Relaxed surfaces of Ti12AlSi3C8 (P63/mmc)

Miller indices refer to the conventional cell with roughly a = 6.2 Å, c = 17.9 Å. A slab's termination, or an adsorbate's site, needn't be the most stable one. Unless it was free, the lattice is the bulk crystal's, which may come from another functional.

A (10-10) slab (4 Al, 32 C, 12 Si and 48 Ti atoms), relaxed in r2SCAN with the first 48 atoms held:
96
Lattice="6.1352 0 0 0 17.8937 0 0 0 28.0104" pbc="T T F"
Ti 1.525 2.369 11.773
Ti 4.61 2.369 11.773
Ti 1.525 6.578 11.773
Ti 4.61 6.578 11.773
C 1.529 10.235 11.775
C 4.606 10.235 11.775
C 1.529 16.605 11.775
C 4.606 16.605 11.775
Si 0 4.473 12.609
Ti 0 0 12.663
Ti 3.068 0 12.663
Al 3.068 4.473 12.663
Ti 0 8.947 12.663
Ti 3.068 8.947 12.663
Si 0 13.42 12.718
Al 3.068 13.42 12.663
C 1.529 1.289 13.551
C 4.606 1.289 13.551
C 1.529 7.658 13.551
C 4.606 7.658 13.551
Ti 1.525 11.316 13.554
Ti 4.61 11.316 13.554
Ti 1.525 15.525 13.554
Ti 4.61 15.525 13.554
Ti 0 2.415 14.434
Ti 3.068 2.369 14.445
Ti 0 6.532 14.434
Ti 3.068 6.578 14.445
C 0 10.219 14.434
C 3.068 10.235 14.44
C 0 16.621 14.434
C 3.068 16.605 14.44
Ti 1.534 0 15.32
Ti 4.601 0 15.32
Si 1.581 4.473 15.347
Si 4.554 4.473 15.347
Ti 1.534 8.947 15.32
Ti 4.601 8.947 15.32
Si 1.487 13.42 15.293
Si 4.649 13.42 15.293
C 0 1.289 16.2
C 3.068 1.272 16.205
C 0 7.658 16.2
C 3.068 7.675 16.205
Ti 0 11.316 16.195
Ti 3.068 11.362 16.205
Ti 0 15.525 16.195
Ti 3.068 15.478 16.205
Al 0 13.42 7.59
Si 3.068 13.42 7.731
Ti 1.549 11.289 8.388
Ti 4.586 11.289 8.388
Ti 1.549 15.552 8.388
Ti 4.586 15.552 8.388
C 3.068 10.128 9.089
C 0 10.155 9.098
C 0 16.685 9.098
C 3.068 16.713 9.089
Si 1.597 13.42 9.999
Si 4.538 13.42 9.999
Ti 1.53 8.964 10.108
Ti 4.606 8.964 10.108
Ti 1.53 17.876 10.108
Ti 4.606 17.876 10.108
C 0 1.309 10.868
C 3.068 1.32 10.867
C 0 7.638 10.868
C 3.068 7.627 10.867
Ti 3.068 11.331 10.904
Ti 0 11.39 10.903
Ti 0 15.451 10.903
Ti 3.068 15.51 10.904
Ti 1.536 2.382 17.065
Ti 4.599 2.382 17.065
Ti 1.536 6.565 17.065
Ti 4.599 6.565 17.065
C 1.535 10.277 17.115
C 4.6 10.277 17.115
C 1.535 16.564 17.115
C 4.6 16.564 17.115
Si 3.068 4.473 17.803
Ti 0 0.006 17.868
Ti 3.068 0.014 17.89
Al 0 4.473 17.916
Ti 0 8.941 17.868
Ti 3.068 8.933 17.89
C 1.552 1.206 18.892
C 4.583 1.206 18.892
C 1.552 7.741 18.892
C 4.583 7.741 18.892
Ti 0 2.302 19.61
Ti 3.068 2.459 19.558
Ti 3.068 6.488 19.558
Ti 0 6.645 19.61
Si 1.369 4.473 20.237
Si 4.766 4.473 20.237

A (0001) slab (2 Al, 16 C, 6 Si and 24 Ti atoms), relaxed in r2SCAN with the first 20 atoms held:
48
Lattice="6.1352 0 0 -3.0676 5.3132 0 0 0 30.5357" pbc="T T F"
Ti 0 1.781 12.134
Ti -1.525 4.423 12.134
Ti 1.525 4.423 12.134
Ti 3.068 1.771 12.181
Al 0 0 14.239
Si -1.487 2.684 14.239
Si 1.487 2.684 14.239
Si 0 5.259 14.239
Ti 0 1.781 16.343
Ti 3.068 1.771 16.297
Ti -1.525 4.423 16.343
Ti 1.525 4.423 16.343
C 1.538 0.888 17.424
C 4.597 0.888 17.424
C 0 3.542 17.44
C 3.068 3.537 17.424
Ti 0 0 18.712
Ti 3.068 0 18.712
Ti -1.534 2.657 18.712
Ti 1.534 2.657 18.712
Ti 1.535 0.886 7.422
Ti 4.6 0.886 7.422
Ti 0 3.542 7.425
Ti 3.068 3.54 7.422
C 0 1.77 8.447
C 3.068 1.771 8.449
C -1.535 4.428 8.447
C 1.535 4.428 8.447
Ti 0 0 9.782
Ti 3.068 0.006 9.781
Ti 1.539 2.654 9.781
Ti 4.596 2.654 9.781
C 0 3.542 11.039
C 1.539 0.889 11.056
C 4.596 0.889 11.056
C 3.068 3.536 11.056
C 0 1.787 20.013
C 3.068 1.771 19.961
C -1.52 4.42 20.013
C 1.52 4.42 20.013
Ti 1.545 0.892 21.065
Ti 4.59 0.892 21.065
Ti 3.068 3.529 21.065
Ti 0 3.542 21.196
Si 3.068 0.294 23.232
Si 1.788 2.51 23.232
Si 4.347 2.51 23.232
Al 0 0 23.25

A (10-11) slab (4 Al, 32 C, 12 Si and 48 Ti atoms), relaxed in r2SCAN with the first 36 atoms held:
96
Lattice="6.1352 0 0 3.0676 18.6659 0 0 0 27.0927" pbc="T T F"
C 1.538 7.04 11.797
C 4.597 7.04 11.797
Ti 3.068 17.405 12.117
Ti 6.135 17.452 12.121
Ti 3.068 5.552 12.282
Ti 6.135 5.552 12.282
Ti 4.601 14.885 12.282
Ti 7.669 14.885 12.282
Ti 3.068 12.317 12.443
Ti 6.135 12.365 12.447
C 1.538 4.064 12.767
C 4.597 4.064 12.767
Ti 3.068 2.732 13.292
Ti 6.135 2.774 13.315
C 3.068 15.853 13.493
C 6.135 15.87 13.493
Si 1.487 0.5 13.582
Si 4.649 0.5 13.582
Si 3.068 9.825 13.608
Al 6.135 9.84 13.555
C 4.597 13.146 13.611
C 7.674 13.146 13.611
Ti 1.543 7.569 13.81
Ti 4.592 7.569 13.81
C 3.068 6.267 14.342
C 6.135 6.282 14.352
Ti 4.592 16.653 14.649
Ti 7.678 16.653 14.649
Ti 1.534 4.796 14.829
Ti 4.601 4.796 14.829
Ti 3.068 14.129 14.829
Ti 6.135 14.129 14.829
Ti 4.592 11.604 15.008
Ti 7.678 11.604 15.008
C 3.068 3.31 15.306
C 6.135 3.324 15.316
Ti 3.068 13.961 7.544
Ti 6.135 13.731 7.649
Al 3.068 11.324 8.261
C 4.609 14.75 8.476
C 7.662 14.75 8.476
Si 6.135 11.241 8.664
Ti 1.529 9.06 8.822
Ti 4.607 9.06 8.822
C 3.068 7.778 9.219
C 6.135 7.758 9.185
Ti 1.537 6.333 9.835
Ti 4.598 6.333 9.835
Ti 6.135 15.616 9.84
Ti 4.605 13.087 9.923
Ti 7.665 13.087 9.923
Ti 3.068 15.606 9.867
C 3.068 4.844 10.174
C 6.135 4.838 10.169
Ti 1.543 3.578 10.744
Ti 4.592 3.578 10.744
C 4.602 16.629 10.938
C 7.668 16.629 10.938
Al 6.135 1.221 11.026
Si 4.671 10.619 10.981
Si 7.599 10.619 10.981
Si 3.068 1.31 11.084
C 3.068 13.914 11.083
C 6.135 13.937 11.083
Ti 6.135 8.35 11.277
Ti 3.068 8.406 11.31
Ti 1.532 2.006 15.821
Ti 4.604 2.006 15.821
Si 1.792 9.122 15.923
Si 4.343 9.122 15.923
Si 3.068 18.456 15.948
C 4.59 15.097 16.022
C 7.68 15.097 16.022
Al 6.135 18.406 16.134
C 3.068 12.431 16.189
C 6.135 12.415 16.186
Ti 3.068 6.803 16.345
Ti 6.135 6.817 16.35
C 1.524 5.54 16.935
C 4.611 5.54 16.935
Ti 6.135 15.898 17.154
Ti 3.068 16.041 17.174
Ti 3.068 4.049 17.267
Ti 6.135 4.034 17.288
Ti 4.594 13.442 17.273
Ti 7.676 13.442 17.273
C 1.514 2.59 17.916
C 4.621 2.59 17.916
Ti 6.135 1.215 18.223
Ti 3.068 1.363 18.337
C 6.135 14.316 18.647
C 3.068 14.373 18.643
Si 4.794 17.747 18.587
Si 7.477 17.747 18.587
Ti 4.611 15.28 19.493
Ti 7.66 15.28 19.493

A (10-13) slab (6 Al, 48 C, 18 Si and 72 Ti atoms), relaxed in r2SCAN with the first 50 atoms held:
144
Lattice="6.1352 0 0 3.0676 23.9638 0 0 0 26.5954" pbc="T T F"
C 3.068 19.039 11.317
C 6.135 19.024 11.311
Ti 1.525 1.97 11.53
Ti 4.61 1.97 11.53
C 3.068 3.366 11.587
C 6.135 3.374 11.602
Ti 1.534 4.914 11.787
Ti 4.601 4.914 11.787
Ti 3.068 16.895 11.787
Ti 6.135 16.895 11.787
C 3.068 6.453 11.972
C 6.135 6.461 11.987
Ti 1.543 7.857 12.044
Ti 4.592 7.857 12.044
C 3.068 14.752 12.256
C 6.135 14.767 12.263
Ti 4.61 19.257 12.697
Ti 7.66 19.257 12.697
Si 3.068 9.985 12.819
Al 6.135 10.021 12.779
Ti 3.068 12.736 12.825
Ti 6.135 12.777 12.848
Si 4.649 21.985 12.799
Si 7.622 21.985 12.799
C 4.606 17.267 13.307
C 7.664 17.267 13.307
Ti 3.068 0.193 13.525
Ti 6.135 0.165 13.486
C 1.529 1.593 13.577
C 4.606 1.593 13.577
Ti 3.068 3.146 13.77
Ti 6.135 3.146 13.77
Ti 4.601 15.128 13.77
Ti 7.669 15.128 13.77
C 1.529 4.699 13.964
C 4.606 4.699 13.964
Ti 3.068 6.1 14.016
Ti 6.135 6.128 14.055
C 4.597 12.99 14.234
C 7.674 12.99 14.234
Si 1.581 8.272 14.742
Si 4.554 8.272 14.742
Ti 3.068 17.48 14.693
Ti 6.135 17.521 14.716
Si 6.135 20.272 14.722
Ti 1.543 11 14.843
Ti 4.592 11 14.843
Al 3.068 20.236 14.762
C 3.068 15.489 15.278
C 6.135 15.505 15.285
C 6.135 22.198 7.307
Ti 1.543 5.57 7.59
Ti 4.592 5.57 7.59
C 3.068 6.893 7.586
C 6.135 6.877 7.586
Ti 1.54 8.433 7.925
Ti 4.595 8.433 7.925
C 6.135 9.952 7.926
C 3.068 9.958 7.964
Ti 3.068 20.244 7.97
Ti 6.135 20.291 7.979
Ti 1.524 11.296 8.173
Ti 4.611 11.296 8.173
C 6.135 18.236 8.36
C 3.068 18.336 8.381
Ti 4.688 22.759 8.495
Ti 7.583 22.759 8.495
Al 3.068 13.501 8.734
Si 1.291 1.421 8.905
Si 4.844 1.421 8.905
Si 6.135 13.384 8.922
Ti 6.135 16.344 8.889
Ti 3.068 16.406 8.881
C 4.588 20.766 9.265
C 7.683 20.766 9.265
Ti 3.068 3.659 9.548
Ti 6.135 3.686 9.558
C 1.544 5.094 9.572
C 4.592 5.094 9.572
Ti 3.068 6.667 9.826
Ti 6.135 6.669 9.831
Ti 4.607 18.644 9.804
Ti 7.663 18.644 9.804
C 1.539 8.212 9.99
C 4.596 8.212 9.99
Ti 6.135 9.628 10.084
Ti 3.068 9.657 10.133
C 4.601 16.532 10.234
C 7.67 16.532 10.234
Si 3.068 23.835 10.642
Ti 6.135 21.027 10.736
Ti 3.068 21.097 10.719
Al 6.135 23.803 10.68
Si 4.649 11.826 10.766
Si 7.621 11.826 10.766
Ti 4.608 14.533 10.848
Ti 7.662 14.533 10.848
Ti 4.607 22.407 15.49
Ti 7.664 22.407 15.49
C 3.068 23.818 15.572
C 6.135 23.82 15.594
Ti 1.534 1.386 15.732
Ti 4.601 1.386 15.732
Ti 3.068 13.351 15.748
Ti 6.135 13.382 15.737
C 3.068 2.927 15.949
C 6.135 2.92 15.937
Ti 1.53 4.311 15.982
Ti 4.605 4.311 15.982
C 3.068 11.221 16.278
C 6.135 11.205 16.261
Si 4.464 18.632 16.65
Si 7.806 18.632 16.65
Ti 4.582 15.759 16.673
Ti 7.688 15.759 16.673
Al 3.068 6.441 16.835
Si 6.135 6.42 16.824
Ti 6.135 9.127 16.786
Ti 3.068 9.236 16.858
C 4.591 13.733 17.292
C 7.68 13.733 17.292
Ti 6.135 20.66 17.363
Ti 3.068 20.764 17.491
C 4.613 22.057 17.632
C 7.658 22.057 17.632
Ti 6.135 23.637 17.674
Ti 3.068 23.656 17.656
Ti 4.708 11.54 17.769
Ti 7.562 11.54 17.769
C 1.544 1.192 17.985
C 4.591 1.192 17.985
Ti 3.068 2.589 17.984
Ti 6.135 2.578 17.98
C 1.514 9.378 18.127
C 4.621 9.378 18.127
Al 6.135 17.488 18.192
Si 1.277 4.922 18.621
Si 4.858 4.922 18.621
Ti 3.068 13.916 18.601
Ti 6.135 13.995 18.609
Ti 1.474 7.577 18.775
Ti 4.661 7.577 18.775
Si 3.068 16.347 18.796
C 6.135 12.175 19.098

A (20-25) slab (10 Al, 80 C, 30 Si and 120 Ti atoms), relaxed in r2SCAN with the first 76 atoms held:
240
Lattice="6.1352 0 0 3.0676 44.5703 0 0 0 25.3656" pbc="T T F"
Ti 3.068 16.694 10.907
Ti 6.135 16.651 10.888
Ti 4.592 38.97 10.919
Ti 7.678 38.97 10.919
C 1.538 21.207 10.964
C 4.597 21.207 10.964
C 3.068 43.481 10.953
C 6.135 43.497 10.958
Al 3.068 13.943 11.083
Si 6.135 13.91 11.127
Si 4.554 36.244 11.061
Si 7.716 36.244 11.061
Ti 1.534 19.118 11.616
Ti 4.601 19.118 11.616
Ti 3.068 41.403 11.616
Ti 6.135 41.403 11.616
Si 3.068 24.326 12.106
Al 6.135 24.294 12.15
Si 1.487 1.992 12.171
Si 4.649 1.992 12.171
C 1.529 17.029 12.268
C 4.606 17.029 12.268
Ti 6.135 21.542 12.326
Ti 3.068 21.585 12.345
C 3.068 39.326 12.28
C 6.135 39.31 12.275
Ti 4.592 43.836 12.313
Ti 7.678 43.836 12.313
C 1.538 5.62 12.628
C 4.597 5.62 12.628
C 3.068 27.92 12.635
C 6.135 27.91 12.621
Ti 3.068 4.189 12.665
Ti 6.135 4.22 12.701
Ti 3.068 7.184 12.683
Ti 6.135 7.184 12.683
C 1.538 8.748 12.738
C 4.597 8.748 12.738
Ti 6.135 10.148 12.665
Ti 3.068 10.179 12.7
Ti 4.592 26.514 12.689
Ti 7.678 26.514 12.689
Ti 4.601 29.469 12.683
Ti 7.669 29.469 12.683
C 3.068 31.028 12.744
C 6.135 31.018 12.73
Ti 4.61 32.424 12.677
Ti 7.66 32.424 12.677
Ti 3.068 37.396 13.04
Ti 6.135 37.353 13.021
Ti 1.525 15.101 13.052
Ti 4.61 15.101 13.052
C 3.068 19.628 13.091
C 6.135 19.612 13.086
C 4.597 41.909 13.098
C 7.674 41.909 13.098
Si 1.487 12.375 13.194
Si 4.649 12.375 13.194
Al 3.068 34.644 13.216
Si 6.135 34.612 13.26
Ti 3.068 17.535 13.749
Ti 6.135 17.535 13.749
Ti 4.601 39.82 13.749
Ti 7.669 39.82 13.749
Si 6.135 0.457 14.239
Al 3.068 0.425 14.283
Si 4.649 22.694 14.305
Si 7.622 22.694 14.305
C 3.068 15.441 14.408
C 6.135 15.457 14.413
Ti 1.525 19.968 14.446
Ti 4.61 19.968 14.446
C 4.606 37.731 14.401
C 7.664 37.731 14.401
Ti 6.135 42.244 14.459
Ti 3.068 42.287 14.478
Ti 4.603 22.216 7.523
Ti 6.144 44.54 7.54
Al 4.453 27.14 7.939
Si 0.617 4.945 7.996
Si 3.097 4.846 8.134
C 4.605 20.334 8.081
Si 7.83 27.097 8.106
C 6.14 42.645 8.089
Ti 4.554 2.526 8.179
C 1.544 19.944 8.179
C 3.077 42.232 8.185
Ti 1.734 2.567 8.254
C 1.5 8.804 8.309
C 4.565 8.803 8.298
Ti 3.114 24.815 8.3
Ti 6.065 24.831 8.291
C 3.06 31.102 8.308
C 6.148 31.104 8.301
Ti 3.032 7.466 8.431
Ti 6.12 7.471 8.428
C 1.494 11.904 8.398
C 4.593 11.899 8.404
Ti 3.051 13.215 8.449
Ti 7.679 29.744 8.433
Ti 4.601 29.816 8.432
C 3.071 34.173 8.396
C 6.136 34.179 8.431
Ti 3.045 10.337 8.511
Ti 6.111 10.364 8.495
Ti 4.61 32.646 8.514
Ti 7.664 32.632 8.512
Ti 4.598 35.529 8.519
Ti 7.676 35.523 8.519
Ti 6.102 13.307 8.587
Ti 4.582 18.403 8.742
Ti 6.137 40.722 8.742
C 1.617 0.59 8.799
C 4.553 0.58 8.779
Ti 1.547 18.2 8.822
C 3.126 22.839 8.773
C 6.076 22.855 8.756
Al 6.142 37.808 8.845
Ti 3.069 40.482 8.834
Si 4.349 15.529 8.888
Si 1.647 15.316 9.156
Si 3.068 37.604 9.162
Ti 3.015 20.686 9.414
Ti 6.193 20.679 9.404
Ti 4.556 42.977 9.406
Ti 7.722 42.978 9.406
Ti 6.149 0.822 10.107
Al 6.11 3.5 10.12
C 3.086 18.621 10.124
C 6.115 18.586 10.096
Ti 7.669 23.114 10.107
C 4.621 40.902 10.119
C 7.651 40.901 10.12
Si 3.3 3.505 10.194
Ti 4.59 23.108 10.231
Si 4.632 25.779 10.216
Si 7.635 25.759 10.179
Ti 3.089 0.871 10.276
Ti 1.547 5.773 10.521
Ti 4.588 5.793 10.534
C 3.056 7.214 10.492
C 6.129 7.203 10.483
Ti 3.066 28.042 10.515
Ti 6.138 28.028 10.509
C 4.602 29.471 10.473
C 7.67 29.481 10.481
Ti 1.528 8.767 10.574
Ti 4.588 8.764 10.568
C 3.055 10.315 10.599
C 6.124 10.308 10.583
Ti 1.52 11.725 10.568
Ti 4.595 11.724 10.576
Ti 3.068 31.05 10.575
Ti 6.137 31.044 10.566
C 4.607 32.602 10.595
C 7.666 32.599 10.593
Ti 3.067 34.012 10.564
Ti 6.137 34.045 10.611
Ti 1.529 2.648 14.795
Ti 4.602 2.644 14.794
C 3.065 4.056 14.77
C 6.135 4.061 14.779
Ti 1.534 5.608 14.799
Ti 4.594 5.603 14.792
Ti 1.539 8.588 14.843
Ti 4.598 8.597 14.845
Ti 3.069 24.893 14.762
Ti 6.134 24.926 14.799
C 4.596 26.339 14.773
C 7.676 26.336 14.77
Ti 3.069 27.893 14.801
Ti 6.135 27.888 14.791
C 3.069 7.164 14.88
C 6.131 7.161 14.88
C 4.602 29.458 14.885
C 7.669 29.468 14.893
Ti 3.07 30.911 14.856
Ti 6.133 30.896 14.85
Al 6.229 10.884 15.141
Ti 6.133 13.551 15.128
Ti 7.655 35.83 15.134
Ti 3.062 13.491 15.221
C 4.621 18.032 15.247
Si 4.576 33.179 15.188
Si 7.691 33.158 15.152
C 6.153 40.318 15.24
Si 2.937 10.865 15.259
C 1.513 18.031 15.254
Ti 4.605 35.823 15.258
C 3.048 40.351 15.271
Ti 1.593 15.95 15.968
Ti 4.543 15.954 15.958
Ti 3.127 38.257 15.963
Ti 6.084 38.252 15.95
Si 4.726 43.621 16.213
Al 3.073 21.291 16.31
Si 6.129 21.191 16.371
Ti 3.068 18.409 16.538
Ti 4.614 40.736 16.544
Si 7.437 43.41 16.475
C 1.475 13.771 16.608
C 4.651 13.791 16.579
Ti 6.133 18.249 16.611
C 3.008 36.082 16.607
C 6.195 36.098 16.595
Ti 7.65 40.534 16.624
Ti 6.118 1.062 16.778
Ti 3.065 1.153 16.914
Ti 3.06 4.03 16.856
Ti 6.134 4.003 16.87
Ti 3.071 6.902 16.938
Ti 6.126 6.894 16.934
Ti 4.622 23.422 16.852
Ti 7.647 23.415 16.85
C 3.067 24.759 16.94
Ti 4.595 26.309 16.854
Ti 7.679 26.294 16.853
Ti 7.668 29.124 16.934
Ti 4.611 29.196 16.933
C 1.509 2.466 16.966
C 4.608 2.47 16.964
C 6.137 24.773 16.976
C 1.532 5.567 17.07
C 4.594 5.568 17.059
Ti 4.667 11.827 17.124
C 3.08 27.838 17.067
C 6.127 27.837 17.056
Ti 2.998 34.105 17.071
Ti 6.18 34.124 17.072
Ti 1.463 11.819 17.185
C 3.068 16.667 17.19
C 4.609 38.992 17.187
Si 3.357 9.519 17.303
Si 5.888 9.502 17.292
C 6.132 16.312 17.279
Si 4.76 31.842 17.262
C 7.672 38.604 17.284
Al 7.52 31.798 17.429
Ti 6.124 14.419 17.837
Ti 7.672 36.721 17.842

A (10-13) slab (6 Al, 48 C, 18 Si and 72 Ti atoms), relaxed in r2SCAN with the first 52 atoms held:
144
Lattice="6.1352 0 0 3.0676 23.9638 0 0 0 26.1676" pbc="T T F"
Ti 4.61 14.534 10.883
Ti 7.66 14.534 10.883
C 3.068 19.039 11.324
C 6.135 19.024 11.317
Ti 1.525 1.97 11.536
Ti 4.61 1.97 11.536
C 3.068 3.366 11.594
C 6.135 3.374 11.609
Ti 1.534 4.914 11.794
Ti 4.601 4.914 11.794
Ti 3.068 16.895 11.794
Ti 6.135 16.895 11.794
C 3.068 6.453 11.979
C 6.135 6.461 11.993
Ti 1.543 7.857 12.051
Ti 4.592 7.857 12.051
C 3.068 14.752 12.263
C 6.135 14.767 12.27
Ti 4.61 19.257 12.704
Ti 7.66 19.257 12.704
Si 3.068 9.985 12.826
Al 6.135 10.021 12.785
Ti 3.068 12.736 12.832
Si 4.649 21.985 12.806
Si 7.622 21.985 12.806
Ti 6.135 12.777 12.855
C 4.606 17.267 13.314
C 7.664 17.267 13.314
Ti 3.068 0.193 13.532
Ti 6.135 0.165 13.493
C 1.529 1.593 13.583
C 4.606 1.593 13.583
Ti 3.068 3.146 13.777
Ti 6.135 3.146 13.777
Ti 4.601 15.128 13.777
Ti 7.669 15.128 13.777
C 1.529 4.699 13.971
C 4.606 4.699 13.971
Ti 3.068 6.1 14.023
Ti 6.135 6.128 14.061
C 4.597 12.99 14.241
C 7.674 12.99 14.241
Si 1.581 8.272 14.749
Si 4.554 8.272 14.749
Ti 3.068 17.48 14.7
Ti 6.135 17.521 14.723
Si 6.135 20.272 14.728
Al 3.068 20.236 14.769
Ti 1.543 11 14.85
Ti 4.592 11 14.85
C 3.068 15.489 15.285
C 6.135 15.505 15.292
C 3.068 22.128 7.273
C 6.135 22.15 7.306
Ti 1.541 5.562 7.599
Ti 4.594 5.562 7.599
C 3.068 6.882 7.592
C 6.135 6.869 7.593
Ti 1.541 8.424 7.93
Ti 4.595 8.424 7.93
C 6.135 9.94 7.93
C 3.068 9.947 7.963
Ti 3.068 20.297 7.959
Ti 6.135 20.301 7.953
Ti 1.52 11.283 8.172
Ti 4.615 11.283 8.172
Ti 4.587 22.74 8.335
Ti 7.683 22.74 8.335
C 3.068 18.231 8.397
C 6.135 18.204 8.386
Al 3.068 13.44 8.824
Si 1.294 1.434 8.926
Si 4.841 1.434 8.926
Si 6.135 13.383 8.936
Ti 6.135 16.333 8.897
Ti 3.068 16.367 8.895
C 4.597 20.753 9.282
C 7.673 20.753 9.282
Ti 3.068 3.65 9.559
Ti 6.135 3.685 9.565
C 1.545 5.093 9.58
C 4.59 5.093 9.58
Ti 3.068 6.663 9.831
Ti 6.135 6.666 9.838
Ti 4.601 18.625 9.78
Ti 7.669 18.625 9.78
C 1.54 8.208 9.997
C 4.595 8.208 9.997
Ti 6.135 9.621 10.091
Ti 3.068 9.656 10.138
C 4.603 16.522 10.251
C 7.668 16.522 10.251
Al 6.135 23.851 10.559
Ti 6.135 21.042 10.706
Ti 3.068 21.086 10.727
Si 3.068 23.833 10.651
Si 4.661 11.823 10.766
Si 7.61 11.823 10.766
Ti 4.609 22.396 15.499
Ti 7.661 22.396 15.499
C 3.068 23.803 15.58
C 6.135 23.807 15.598
Ti 1.533 1.374 15.742
Ti 4.602 1.374 15.742
Ti 3.068 13.356 15.779
Ti 6.135 13.356 15.767
C 6.135 2.913 15.949
C 3.068 2.918 15.96
Ti 1.531 4.304 15.988
Ti 4.604 4.304 15.988
C 3.068 11.226 16.298
C 6.135 11.221 16.285
Ti 4.592 15.733 16.643
Ti 7.678 15.733 16.643
Si 6.135 6.434 16.82
Ti 6.135 9.16 16.793
Al 3.068 6.416 16.914
Ti 3.068 9.184 16.865
Si 4.442 18.427 16.903
Si 7.829 18.427 16.903
C 4.599 13.735 17.363
C 7.671 13.735 17.363
Ti 6.135 20.599 17.352
Ti 3.068 20.698 17.496
C 4.612 22.003 17.619
C 7.658 22.003 17.619
Ti 1.521 11.521 17.699
Ti 4.614 11.521 17.699
Ti 3.068 23.624 17.662
Ti 6.135 23.603 17.676
C 1.543 1.167 17.993
C 4.593 1.167 17.993
Ti 3.068 2.561 17.991
Ti 6.135 2.559 17.988
C 1.52 9.452 18.142
C 4.616 9.452 18.142
Al 6.135 17.154 18.477
Si 1.283 4.959 18.61
Si 4.852 4.959 18.61
Ti 6.135 14.129 18.585
Ti 3.068 14.163 18.621
Si 3.068 16.825 18.571
Ti 1.419 7.631 18.806
Ti 4.716 7.631 18.806

A (10-14) slab (6 Al, 48 C, 18 Si and 72 Ti atoms), relaxed in r2SCAN with the first 52 atoms held:
144
Lattice="6.1352 0 0 0 27.7827 0 0 0 24.6371" pbc="T T F"
Ti 0 4.608 10.443
Ti 3.068 4.586 10.401
Ti 1.543 24.572 10.772
Ti 4.592 24.572 10.772
Ti 1.525 17.796 10.975
Ti 4.61 17.796 10.975
C 0 25.945 11.028
C 3.068 25.951 11.044
C 1.529 15.74 11.294
C 4.606 15.74 11.294
Si 1.581 6.632 11.429
Si 4.554 6.632 11.429
Ti 1.534 13.557 11.447
Ti 4.601 13.557 11.447
Ti 1.534 27.448 11.447
Ti 4.601 27.448 11.447
Si 1.487 20.482 11.465
Si 4.649 20.482 11.465
C 1.538 11.374 11.6
C 4.597 11.374 11.6
C 0 1.162 11.85
C 3.068 1.169 11.866
Ti 1.543 9.317 11.919
Ti 4.592 9.317 11.919
Ti 1.525 2.542 12.122
Ti 4.61 2.542 12.122
Ti 0 22.527 12.493
Ti 3.068 22.506 12.451
Ti 0 15.79 12.724
Ti 3.068 15.752 12.696
C 1.538 23.907 12.744
C 4.597 23.907 12.744
C 0 13.714 13
C 3.068 13.699 12.991
Si 0 18.512 13.123
Si 0 4.537 13.193
Al 3.068 4.579 13.158
Ti 0 11.525 13.158
Ti 3.068 11.525 13.158
Al 3.068 18.47 13.158
Ti 0 25.416 13.158
Ti 3.068 25.416 13.158
C 0 9.336 13.316
C 3.068 9.35 13.325
Ti 0 7.259 13.592
Ti 3.068 7.297 13.62
C 1.538 26.925 13.572
C 4.597 26.925 13.572
Ti 0 0.522 13.823
Ti 3.068 0.544 13.865
Ti 1.525 20.507 14.194
Ti 4.61 20.507 14.194
Ti 1.528 0.915 7.384
Ti 4.607 0.915 7.384
C 0 2.223 7.564
C 3.068 2.213 7.565
Ti 1.644 21.693 7.573
Ti 4.491 21.693 7.573
C 1.547 19.776 7.899
C 4.588 19.776 7.899
Si 1.162 10.902 7.954
Si 4.973 10.902 7.954
Ti 1.53 3.707 8.115
Ti 4.605 3.707 8.115
Si 1.789 24.343 8.076
Si 4.346 24.343 8.076
C 1.53 15.483 8.238
C 4.605 15.483 8.238
Ti 1.537 17.557 8.161
Ti 4.598 17.557 8.161
C 3.068 5.231 8.322
C 0 5.218 8.378
Ti 1.502 13.504 8.484
Ti 4.633 13.504 8.484
Ti 1.534 6.518 8.775
Ti 4.601 6.518 8.775
Ti 0 26.515 9.05
Ti 3.068 26.535 9.056
Ti 0 19.848 9.191
C 1.523 0.153 9.275
C 4.612 0.153 9.275
Ti 3.068 19.839 9.266
Al 0 8.828 9.378
C 0 17.747 9.509
C 3.068 17.741 9.517
Al 0 22.599 9.614
Ti 0 15.604 9.717
Ti 3.068 15.591 9.701
Si 3.068 22.534 9.718
Ti 0 1.682 9.75
Ti 3.068 1.684 9.757
C 3.068 13.398 9.811
Si 3.068 8.422 9.85
C 0 13.469 9.89
C 1.531 3.188 10.129
C 4.604 3.188 10.129
Ti 3.068 11.317 10.12
Ti 0 11.412 10.248
Ti 1.538 13.752 14.414
Ti 4.597 13.752 14.414
C 0 21.885 14.492
C 3.068 21.882 14.478
Si 1.338 2.607 14.817
Si 4.798 2.607 14.817
C 1.536 11.684 14.78
C 4.599 11.684 14.78
Ti 1.537 23.379 14.843
Ti 4.599 23.379 14.843
Ti 1.529 9.508 14.891
Ti 4.607 9.508 14.891
Si 1.681 16.515 14.853
Si 4.455 16.515 14.853
C 1.543 7.364 15.089
C 4.593 7.364 15.089
C 0 24.882 15.316
C 3.068 24.891 15.307
Ti 1.55 5.273 15.405
Ti 4.585 5.273 15.405
Ti 1.532 26.278 15.532
Ti 4.603 26.278 15.532
Ti 0 18.452 15.755
Ti 3.068 18.514 15.949
Ti 0 11.601 16.117
Ti 3.068 11.6 16.121
C 1.526 19.807 16.249
C 4.609 19.807 16.249
Si 3.068 14.882 16.283
Al 0 15.245 16.287
Ti 0 7.57 16.421
Ti 3.068 7.606 16.446
C 3.068 9.618 16.367
C 0 9.665 16.361
Ti 0 21.324 16.508
Ti 3.068 21.361 16.496
Si 3.068 0.404 16.611
Al 0 0.731 16.689
Ti 3.068 3.029 16.749
C 3.068 4.972 16.724
C 0 5.438 16.723
Ti 0 3.53 16.98
C 1.537 22.831 17.048
C 4.598 22.831 17.048
Ti 0 24.134 17.212
Ti 3.068 24.152 17.208
